Relaxed point defects in BaTi2O5 (C2)

Each is one defect in a periodic cell, named by the atoms that it adds and removes. Nearby atoms may have rearranged, and its site needn't be the most stable one. Unless it was free, the lattice is the bulk crystal's, which may come from another functional.

Ti in place of one O atom (Ba9O44Ti19, charge +2), loosely relaxed in r2SCAN:
72
Lattice="-2.1228 0 9.234 8.4511 -5.8889 -0.0055 8.4511 5.8889 -0.0055" pbc="T T T"
Ba 6.697 0.049 0.037
O 16.839 -0.004 -0.002
Ba 6.172 -3.841 0.136
Ba 6.207 3.942 0.147
O 13.079 0.033 1.102
O 4.613 -1.764 1.214
Ti 3.981 0.004 1.202
O 10.629 -1.985 1.689
O 2.231 0.078 1.678
O 10.653 1.994 1.694
O 8.58 -3.94 1.92
Ti 8.698 -1.854 1.912
O 8.624 -0.014 1.936
Ti 0.137 0.129 1.868
Ti 8.726 2.096 1.931
O 8.612 3.907 1.9
O 6.801 1.948 2.474
O 15.302 -0.015 2.629
O 6.866 -1.963 2.694
Ti 13.43 0.006 2.782
Ti 5.074 -2.02 3.05
O 13.222 -2.001 2.99
O 4.667 0.003 3.06
Ti 5.093 2.026 3.111
O 13.235 1.99 3.096
Ti 11.136 -1.982 3.438
Ti 11.151 1.979 3.444
O 3.073 -1.959 3.694
Ti 2.615 0.013 3.724
O 11.589 0.001 3.651
O 3.073 1.976 3.698
O 9.374 -1.962 3.926
O 0.845 0.002 3.893
O 9.342 1.995 3.88
Ba 7.492 -3.939 4.628
Ba 7.536 0.021 4.616
Ba 7.496 4.002 4.645
O 5.397 1.913 5.121
O 5.387 -1.929 5.166
O 13.88 0.005 5.297
O 11.636 -1.948 5.533
O 11.607 1.964 5.532
O 3.147 0.014 5.625
Ti 12.01 0.001 5.747
Ti 3.502 -1.978 5.77
Ti 3.534 1.995 5.77
O 9.962 0.007 6.147
O 1.527 -1.892 6.217
O 1.541 1.932 6.172
Ti 9.827 -1.946 6.457
O 7.935 2.001 6.521
Ti 9.819 1.965 6.463
O 7.936 -1.999 6.556
Ti 1.415 0.045 6.688
O -0.424 0.024 6.757
Ti 6.084 -1.878 7.117
O 6.21 -0.017 7.205
Ti 14.474 0.086 7.181
Ti 6.13 2.058 7.197
O 6.177 3.926 7.236
O 6.149 -3.933 7.251
O 4.171 -1.933 7.465
O 12.571 0.017 7.489
O 4.195 1.991 7.469
O 10.162 -2.008 8.155
O 10.137 2.008 8.157
O 1.78 0.162 8.506
Ba 8.26 -3.765 8.912
Ba 8.346 3.857 8.94
Ba 8.595 0.02 9.066
O 6.309 -1.944 9.224
O 6.403 1.963 9.153

Ti in place of one O atom (Ba9O44Ti19, charge +4), loosely relaxed in r2SCAN:
72
Lattice="-2.1228 0 9.234 8.4511 -5.8889 -0.0055 8.4511 5.8889 -0.0055" pbc="T T T"
Ba 6.631 0.046 0.054
Ba 6.115 -3.837 0.169
Ba 6.125 3.913 0.166
O 13.036 0.016 1.14
O 4.531 -1.767 1.228
Ti 3.959 0.01 1.221
O 4.53 1.787 1.229
O 10.627 -1.967 1.716
O 10.627 1.976 1.716
O 8.62 -3.947 1.829
O 8.611 3.903 1.841
O 8.587 -0.037 1.912
Ti 0.082 0.136 1.868
Ti 8.7 -1.847 1.967
Ti 8.696 2.114 1.972
O 15.282 0.003 2.579
O 6.843 1.972 2.64
O 6.841 -2.006 2.651
Ti 13.405 0.006 2.813
Ti 5.063 -2.047 3.053
O 13.213 -1.98 3.071
O 4.648 0.002 3.052
O 13.202 1.986 3.076
Ti 5.062 2.056 3.051
Ti 11.126 1.953 3.447
Ti 11.125 -1.987 3.45
O 3.051 -1.961 3.732
O 0.872 -0.01 3.674
Ti 2.641 -0.029 3.692
O 11.562 -0.001 3.691
O 3.054 1.96 3.731
O 9.344 -1.969 3.914
O 9.34 2.003 3.908
Ba 7.47 -3.948 4.643
Ba 7.466 0.025 4.634
Ba 7.463 4 4.645
O 5.352 -1.945 5.098
O 5.353 1.956 5.093
O 13.852 0.007 5.245
O 11.639 -1.966 5.534
O 11.638 1.963 5.534
O 3.179 0.002 5.601
Ti 3.588 -2.015 5.794
Ti 12.092 -0.01 5.765
Ti 3.585 1.991 5.779
O 9.997 0.003 6.125
O 1.59 -1.894 6.221
O 1.586 1.901 6.22
Ti 9.802 -1.928 6.435
Ti 9.795 1.941 6.433
O 7.935 -2.015 6.544
O 7.932 1.985 6.534
O -0.428 -0.007 6.635
Ti 1.377 0.007 6.686
O 6.187 -3.957 7.207
O 6.2 -0.033 7.158
O 6.185 3.906 7.189
Ti 6.147 -1.851 7.259
Ti 14.526 0.12 7.285
Ti 6.134 2.095 7.26
O 4.191 -1.953 7.482
O 12.614 0.009 7.512
O 4.189 1.96 7.474
O 10.16 -1.95 8.116
O 10.155 1.98 8.114
O 1.603 0.016 8.505
Ba 8.362 -3.725 8.944
Ba 8.368 3.781 8.943
Ba 8.597 0.032 9.082
O 6.349 -1.931 9.161
O -2.014 -0.018 9.178
O 6.365 1.947 9.151

Ti in place of one O atom (Ba9O44Ti19, charge +6), loosely relaxed in r2SCAN:
72
Lattice="-2.1228 0 9.234 8.4511 -5.8889 -0.0055 8.4511 5.8889 -0.0055" pbc="T T T"
Ba 6.142 -3.84 0.142
Ba 6.703 0.048 0.113
Ba 6.196 3.978 0.146
Ti 3.893 -0.293 1.102
O 4.414 -1.948 1.219
O 13.088 0.035 1.151
O 10.644 -2.021 1.704
O 2.191 -0.04 1.666
O 10.622 2.018 1.712
O 8.592 -3.948 1.86
O 8.627 -0.045 1.933
Ti 0.103 0.139 1.85
O 8.579 3.908 1.882
Ti 8.707 -1.856 1.977
Ti 8.682 2.133 1.967
O 6.764 1.973 2.511
O 6.817 -1.979 2.585
O 15.314 -0.015 2.641
O 4.704 0.24 2.67
Ti 13.451 -0.011 2.819
O 13.206 -2.008 3.025
Ti 5.089 -2.125 3.132
O 13.24 1.972 3.135
Ti 5.132 2.089 3.332
Ti 11.127 -1.959 3.43
Ti 11.108 1.961 3.43
O 3.105 -1.883 3.689
Ti 2.581 0.03 3.655
O 11.565 0.005 3.668
O 3.112 1.962 3.728
O 9.349 -1.976 3.894
O 0.859 0.048 3.901
O 9.331 2.021 3.895
Ba 7.552 0.012 4.635
Ba 7.482 -3.94 4.657
Ba 7.527 4.036 4.678
O 5.369 -1.879 5.034
O 5.426 1.962 5.121
O 13.857 0 5.274
O 11.634 -1.959 5.536
O 3.167 0.031 5.532
O 11.63 1.998 5.51
Ti 12.069 0.015 5.741
Ti 3.578 -1.983 5.771
Ti 3.484 2.023 5.831
O 1.615 -1.86 6.25
O 10.007 0.016 6.156
O 1.602 1.924 6.232
Ti 9.804 -1.897 6.489
Ti 9.807 1.954 6.462
O 7.949 -2.005 6.561
O 7.946 2.013 6.55
Ti 1.403 0.012 6.68
O -0.387 0.005 6.764
O 6.177 -3.951 7.193
O 6.214 -0.005 7.159
Ti 14.464 0.131 7.249
O 6.154 3.901 7.182
Ti 6.163 -1.818 7.278
Ti 6.14 2.075 7.257
O 4.209 -1.907 7.44
O 12.566 0.037 7.485
O 4.185 1.935 7.467
O 10.149 2.021 8.134
O 10.167 -2.007 8.165
O 1.82 0.154 8.516
Ba 8.279 -3.781 8.923
Ba 8.26 3.797 8.875
Ba 8.64 0.034 9.132
O 6.357 -1.919 9.152
O 14.698 -0.013 9.19
O 6.36 1.958 9.154

Ti in place of one O atom (Ba9O44Ti19, charge +5, atomic moments summing to 0.7 μB), loosely relaxed in r2SCAN:
72
Lattice="-2.1228 0 9.234 8.4511 -5.8889 -0.0055 8.4511 5.8889 -0.0055" pbc="T T T"
Ba 6.662 0.047 0.061
Ba 6.108 -3.832 0.166
Ba 6.116 3.909 0.158
O 13.039 0.017 1.141
O 4.547 -1.739 1.22
Ti 3.968 0.013 1.174
O 4.549 1.763 1.221
O 10.627 -1.975 1.712
O 10.625 1.986 1.712
O 8.638 -3.961 1.833
O 8.626 3.914 1.843
O 8.599 -0.041 1.915
Ti 0.034 0.124 1.876
Ti 8.694 -1.85 1.969
Ti 8.694 2.119 1.969
O 15.275 0.013 2.596
O 6.843 1.97 2.641
O 6.838 -2.002 2.653
Ti 13.385 0.008 2.815
Ti 5.067 -2.057 3.072
O 13.209 -1.982 3.064
O 4.589 0.004 3.054
O 13.196 1.99 3.068
Ti 5.069 2.068 3.07
Ti 11.115 -1.981 3.44
Ti 11.116 1.955 3.44
O 0.954 -0.017 3.609
O 3.057 -1.953 3.731
O 11.555 -0.001 3.685
O 3.054 1.95 3.727
Ti 2.718 -0.017 3.811
O 9.342 -1.972 3.913
O 9.338 2.008 3.907
Ba 7.475 -3.948 4.646
Ba 7.472 0.026 4.633
Ba 7.47 4.001 4.65
O 5.345 -1.944 5.091
O 5.345 1.955 5.086
O 13.85 0.007 5.245
O 11.641 -1.962 5.532
O 11.639 1.955 5.531
O 3.171 -0.001 5.622
Ti 3.588 -2.06 5.811
Ti 12.095 -0.009 5.766
Ti 3.585 2.041 5.8
O 9.993 0.001 6.116
O 1.594 -1.888 6.217
O 1.59 1.893 6.212
Ti 9.792 -1.92 6.428
Ti 9.788 1.929 6.426
O 7.93 -2.02 6.545
O 7.93 1.99 6.537
O -0.43 -0.007 6.627
Ti 1.361 0.007 6.688
O 6.18 -3.96 7.205
O 6.198 -0.029 7.155
O 6.178 3.901 7.185
Ti 6.149 -1.845 7.262
Ti 14.517 0.12 7.29
Ti 6.138 2.089 7.263
O 4.19 -1.946 7.487
O 12.612 0.009 7.513
O 4.187 1.95 7.48
O 10.158 -1.955 8.105
O 10.157 1.98 8.103
O 1.585 0.018 8.515
Ba 8.346 -3.711 8.928
Ba 8.36 3.762 8.919
Ba 8.601 0.032 9.085
O 6.347 -1.931 9.159
O -2.004 -0.023 9.186
O 6.363 1.949 9.154

Ti in place of one Ba atom (Ba8O45Ti19, charge +2), loosely relaxed in r2SCAN:
72
Lattice="-2.1228 0 9.234 8.4511 -5.8889 -0.0055 8.4511 5.8889 -0.0055" pbc="T T T"
O 8.499 -1.959 0.023
O 16.828 -0.023 0.028
O 8.524 1.956 0.037
Ba 6.204 -3.809 0.109
Ba 6.205 3.879 0.122
O 4.936 -1.411 0.882
O 4.946 1.438 0.89
O 13.153 0.022 1.026
O 10.644 -2.009 1.708
O 10.662 2.052 1.719
O 2.127 -0.011 1.768
Ti 8.693 -1.788 1.942
Ti 0.145 0.125 1.887
O 8.547 -3.963 1.974
O 8.683 -0.012 2.024
Ti 8.707 2.083 1.952
O 8.54 3.882 1.997
Ti 5.069 -1.841 2.662
Ti 13.449 0.011 2.714
O 15.302 -0.017 2.727
Ti 5.078 1.855 2.682
O 6.865 -1.926 2.764
O 6.869 1.918 2.782
O 13.24 -2.072 2.884
O 13.251 2.071 2.893
O 4.764 -0.001 3.202
Ti 11.188 -2.021 3.439
Ti 2.741 -0.005 3.463
Ti 11.2 2.006 3.454
O 3.218 -1.933 3.71
O 11.653 0.004 3.667
O 3.199 1.931 3.692
O 9.426 -1.977 3.96
O 9.439 1.993 3.974
O 0.946 0.005 4.145
Ba 7.281 -3.86 4.603
Ba 7.263 3.909 4.619
Ba 7.468 0.027 4.663
O 13.852 0.016 5.326
O 5.392 1.955 5.4
O 5.406 -1.958 5.455
O 3.206 0.004 5.512
O 11.687 -2 5.553
O 11.691 2.005 5.564
Ti 3.636 -1.906 5.833
Ti 12.031 -0.016 5.767
Ti 3.644 1.902 5.831
O 1.572 -1.914 6.122
Ti 1.201 0.008 6.082
O 10.016 0.005 6.134
O 1.559 1.924 6.109
Ti 9.782 -1.991 6.413
Ti 9.791 2.003 6.41
O 7.93 -2.048 6.624
O -0.548 -0.027 6.619
O 7.934 2.042 6.62
O 6.427 0.012 7.274
Ti 14.461 0.13 7.259
O 6.074 3.846 7.348
O 6.108 -3.963 7.359
Ti 6.133 -1.73 7.38
Ti 6.134 2.015 7.389
O 12.544 0.004 7.51
O 4.089 -1.499 7.648
O 4.102 1.533 7.648
O 1.729 0.029 8.045
O 10.186 -2.036 8.099
O 10.186 2.068 8.097
Ti 3.254 0.032 8.841
Ba 8.487 -3.9 9.021
Ba 8.492 3.982 9.01
Ba 8.647 0.044 9.09
